Relaxed structures: Im-3m Fe(110) on Fm-3m TiC(100)

10 cells of Fe(110) on 6 of TiC(100), with [1-1-2] along [01-3]; the film is strained by +1.7% and −4.2% in the plane and +1.4% along its normal. The learned potential PET-MAD placed the film on the substrate, for up to three pairs of terminations. DFT then relaxed up to 6 Å on each side of the interface, with the rest of the substrate held and the rest of the film rigid, and the same atoms of each slab alone.

The interface (C36Fe60Ti36), relaxed in r2SCAN+rVV10:
132
Lattice="3.0589 6.1178 0 -6.1178 6.1178 0 0 0 38.4" pbc="T T F"
C -0.001 0 7.622
C -3.06 3.059 7.622
C -0.001 3.059 7.622
C -3.06 6.118 7.622
C -0.001 6.118 7.622
C -3.06 9.177 7.622
Ti -1.531 1.53 7.723
Ti -4.59 4.589 7.723
Ti -1.531 4.589 7.723
Ti 1.528 4.589 7.723
Ti -4.59 7.648 7.723
Ti -1.531 7.648 7.723
Ti -0.001 0.002 9.812
Ti -3.06 3.061 9.812
Ti -0.001 3.061 9.812
C -1.531 4.588 9.796
C 1.528 4.588 9.796
Ti -3.06 6.12 9.812
Ti -0.001 6.12 9.812
C -4.59 7.647 9.796
C -1.531 7.647 9.796
C 1.528 7.647 9.796
Ti -3.06 9.178 9.812
C -1.531 10.706 9.796
C 0 3.058 11.949
C -3.059 6.117 11.949
C 0 6.117 11.949
C 3.058 6.117 11.949
C -3.059 9.176 11.949
C 0 9.176 11.949
Ti -1.53 1.532 11.957
Ti -4.589 4.591 11.957
Ti -1.53 4.591 11.957
Ti 1.528 4.591 11.957
Ti -4.589 7.649 11.957
Ti -1.53 7.649 11.957
Ti 0.005 3.064 14.098
C -4.588 4.588 14.133
C -1.533 4.59 14.135
C 1.525 4.591 14.113
Ti -3.064 6.121 14.097
Ti 0 6.118 14.098
Ti 3.056 6.119 14.099
C -4.589 7.648 14.114
C -1.531 7.649 14.135
C 1.524 7.651 14.133
Ti -3.068 9.174 14.098
Ti -0.002 9.178 14.091
Ti -1.536 1.543 16.215
Ti -1.538 4.599 16.22
Ti 1.528 4.607 16.242
Ti -4.595 7.633 16.242
Ti -1.53 7.641 16.221
Ti -1.531 10.697 16.213
C -0.021 3.065 16.264
C -3.055 6.106 16.306
C -0.013 6.133 16.305
C 3.055 6.119 16.269
C -3.046 9.174 16.265
C -0.005 9.179 16.306
Ti 0.036 3.082 18.299
Ti 3.053 6.121 18.329
Ti -3.109 9.158 18.301
C 1.539 4.582 18.425
Ti -3.103 6.116 18.388
Ti 0.035 6.126 18.386
C -4.611 7.659 18.428
Ti -0.006 9.18 18.376
C -1.538 1.543 18.759
C -1.51 4.559 18.832
C -1.561 7.681 18.831
C -1.533 10.701 18.774
Fe 1.639 4.313 20.396
Fe -4.723 7.949 20.4
Fe -0.956 2.962 20.549
Fe -2.924 4.396 20.571
Fe -5.006 5.568 20.609
Fe 1.922 6.697 20.605
Fe -0.164 7.864 20.575
Fe -2.131 9.305 20.552
Fe -0.583 5.346 20.66
Fe -2.506 6.919 20.662
Fe 0.156 1.239 22.593
Fe -2.008 2.444 22.645
Fe 0.441 3.669 22.579
Fe 0.736 6.112 22.64
Fe -3.825 6.159 22.642
Fe -3.532 8.601 22.58
Fe -1.081 9.827 22.647
Fe -3.246 11.031 22.594
Fe -1.716 4.897 22.681
Fe -1.375 7.372 22.682
Fe -0.774 3.08 24.675
Fe -2.928 4.299 24.711
Fe 1.665 4.299 24.666
Fe -5.071 5.523 24.674
Fe -0.469 5.527 24.695
Fe -2.622 6.746 24.696
Fe 1.978 6.75 24.673
Fe -4.757 7.974 24.666
Fe -0.163 7.975 24.711
Fe -2.318 9.194 24.676
Fe 0.137 1.243 26.744
Fe -2.005 2.466 26.744
Fe 0.442 3.69 26.744
Fe -1.699 4.914 26.744
Fe -3.84 6.137 26.744
Fe 0.748 6.137 26.744
Fe -1.393 7.361 26.744
Fe -3.534 8.584 26.744
Fe -1.087 9.808 26.744
Fe -3.228 11.031 26.744
Fe -0.781 3.078 28.791
Fe -2.922 4.302 28.791
Fe 1.666 4.302 28.791
Fe -5.064 5.525 28.791
Fe -0.475 5.525 28.791
Fe -2.617 6.749 28.791
Fe 1.972 6.749 28.791
Fe -4.758 7.973 28.791
Fe -0.169 7.972 28.791
Fe -2.311 9.196 28.791
Fe 0.137 1.243 30.838
Fe -2.005 2.466 30.838
Fe 0.442 3.69 30.838
Fe -1.699 4.914 30.838
Fe -3.84 6.137 30.838
Fe 0.748 6.137 30.838
Fe -1.393 7.361 30.838
Fe -3.534 8.584 30.838
Fe -1.087 9.808 30.838
Fe -3.228 11.031 30.838

The strained slab of Im-3m Fe(110) alone (Fe60), relaxed in r2SCAN+rVV10:
60
Lattice="3.0589 6.1178 0 -6.1178 6.1178 0 0 0 24" pbc="T T F"
Fe -0.778 3.086 6.886
Fe -2.919 4.309 6.886
Fe 1.669 4.309 6.886
Fe -5.06 5.533 6.886
Fe -0.472 5.533 6.886
Fe -2.613 6.757 6.886
Fe 1.975 6.757 6.886
Fe -4.754 7.98 6.886
Fe -0.166 7.98 6.886
Fe -2.307 9.204 6.886
Fe 0.14 1.251 8.92
Fe -2.001 2.474 8.92
Fe 0.446 3.698 8.92
Fe -1.696 4.921 8.92
Fe -3.837 6.145 8.92
Fe 0.752 6.145 8.92
Fe -1.39 7.368 8.92
Fe -3.531 8.592 8.92
Fe -1.084 9.816 8.92
Fe -3.225 11.039 8.92
Fe -0.778 3.086 10.973
Fe -2.919 4.31 10.973
Fe 1.669 4.31 10.973
Fe -5.06 5.533 10.973
Fe -0.472 5.533 10.973
Fe -2.613 6.757 10.973
Fe 1.975 6.757 10.973
Fe -4.754 7.98 10.973
Fe -0.166 7.98 10.973
Fe -2.307 9.204 10.973
Fe 0.14 1.251 13.023
Fe -2.001 2.474 13.023
Fe 0.446 3.698 13.023
Fe -1.696 4.921 13.023
Fe -3.837 6.145 13.023
Fe 0.752 6.145 13.023
Fe -1.39 7.369 13.023
Fe -3.531 8.592 13.023
Fe -1.084 9.816 13.023
Fe -3.225 11.039 13.023
Fe -0.778 3.086 15.07
Fe -2.919 4.31 15.07
Fe 1.669 4.31 15.07
Fe -5.06 5.533 15.07
Fe -0.472 5.533 15.07
Fe -2.613 6.757 15.07
Fe 1.975 6.757 15.07
Fe -4.754 7.98 15.07
Fe -0.166 7.98 15.07
Fe -2.307 9.204 15.07
Fe 0.14 1.251 17.117
Fe -2.001 2.474 17.117
Fe 0.446 3.698 17.117
Fe -1.696 4.921 17.117
Fe -3.837 6.145 17.117
Fe 0.752 6.145 17.117
Fe -1.39 7.369 17.117
Fe -3.531 8.592 17.117
Fe -1.084 9.816 17.117
Fe -3.225 11.039 17.117
